Relaxed point defects in Cu2SiTe3 (Cc)

Each is one defect in a periodic cell, named by the atoms that it adds and removes. Nearby atoms may have rearranged, and its site needn't be the most stable one. Unless it was free, the lattice is the bulk crystal's, which may come from another functional.

One interstitial Cu atom (Cu33Si16Te48, charge +1), relaxed in r2SCAN+rVV10:
97
Lattice="-14.3829 0 -0.0473 4.7328 0 -13.6171 -7.1915 -12.5325 -0.0237" pbc="T T T"
Si -9.598 -7.337 -13.569
Si -6.007 -1.066 -13.553
Si -2.416 -7.341 -13.54
Si 1.196 -1.059 -13.481
Te -14.495 -11.488 -12.81
Te -7.303 -11.485 -12.777
Te -10.846 -9.386 -12.825
Te -3.66 -9.387 -12.791
Te -7.188 -7.348 -12.843
Te 0.005 -7.344 -12.831
Te -10.891 -5.226 -12.798
Te -3.715 -5.227 -12.777
Te -7.253 -3.115 -12.806
Te -0.061 -3.11 -12.772
Te -3.598 -1.08 -12.817
Te 3.613 -1.079 -12.797
Cu -3.636 -9.36 -10.263
Cu -10.821 -9.347 -10.293
Cu -14.487 -7.334 -10.326
Cu -7.302 -7.336 -10.295
Cu -7.222 -3.088 -10.276
Cu -10.896 -1.07 -10.298
Cu -3.713 -1.086 -10.265
Si -14.38 -11.47 -10.185
Si -7.188 -11.466 -10.155
Si -10.788 -5.21 -10.171
Cu -0.044 -3.081 -10.242
Si -3.592 -5.211 -10.145
Te -11.965 -11.464 -9.469
Te -4.78 -11.47 -9.425
Te -15.634 -9.427 -9.439
Te -8.443 -9.427 -9.406
Te -12.082 -7.32 -9.396
Te -4.89 -7.324 -9.384
Te -8.375 -5.2 -9.448
Te -1.181 -5.202 -9.421
Te -12.04 -3.165 -9.423
Te -4.852 -3.178 -9.36
Te -8.485 -1.053 -9.39
Te -1.297 -1.043 -9.355
Cu -4.902 -11.483 -6.885
Cu -12.059 -11.422 -6.929
Cu -15.596 -9.467 -6.91
Cu -8.393 -9.453 -6.882
Cu -8.528 -5.207 -6.91
Cu -1.282 -5.233 -6.88
Cu -12 -3.198 -6.895
Si -4.757 -7.359 -6.768
Si -11.968 -7.333 -6.774
Cu -4.826 -3.209 -6.803
Si -8.409 -1.064 -6.772
Si -1.166 -1.028 -6.739
Te -5.967 -1.026 -6.074
Te -16.872 -11.484 -6.008
Te -9.664 -11.472 -5.98
Te -13.228 -9.365 -6.005
Te -6.023 -9.379 -5.985
Te -9.559 -7.348 -6.034
Te -2.358 -7.349 -6.02
Te -6.113 -5.269 -5.97
Te -13.258 -5.224 -5.994
Te -9.629 -3.111 -5.994
Te -2.398 -3.115 -5.991
Te 1.235 -1.086 -5.995
Cu -4.808 -3.155 -4.261
Cu -13.202 -9.367 -3.473
Cu -5.988 -9.347 -3.455
Cu -16.841 -7.342 -3.525
Cu -9.688 -7.323 -3.488
Cu -9.602 -3.071 -3.467
Cu -13.272 -1.077 -3.494
Cu -6.039 -1.074 -3.514
Si -16.752 -11.477 -3.381
Si -9.529 -11.428 -3.358
Si -13.155 -5.21 -3.369
Cu -2.424 -3.075 -3.435
Si -5.986 -5.242 -3.338
Te -14.338 -11.494 -2.645
Te -7.128 -11.461 -2.619
Te -17.988 -9.425 -2.618
Te -10.817 -9.418 -2.592
Te -14.441 -7.319 -2.58
Te -10.745 -5.186 -2.631
Te -3.563 -5.222 -2.598
Te -14.417 -3.171 -2.603
Te -7.216 -3.176 -2.575
Te -10.862 -1.042 -2.564
Te -7.288 -7.347 -2.544
Te -3.629 -0.995 -2.499
Cu -14.446 -11.489 -0.097
Cu -7.255 -11.48 -0.076
Cu -17.959 -9.463 -0.087
Cu -10.769 -9.46 -0.061
Cu -10.862 -5.216 -0.089
Cu -14.363 -3.195 -0.074
Cu -3.659 -5.203 -0.044
Cu -7.172 -3.19 -0.028
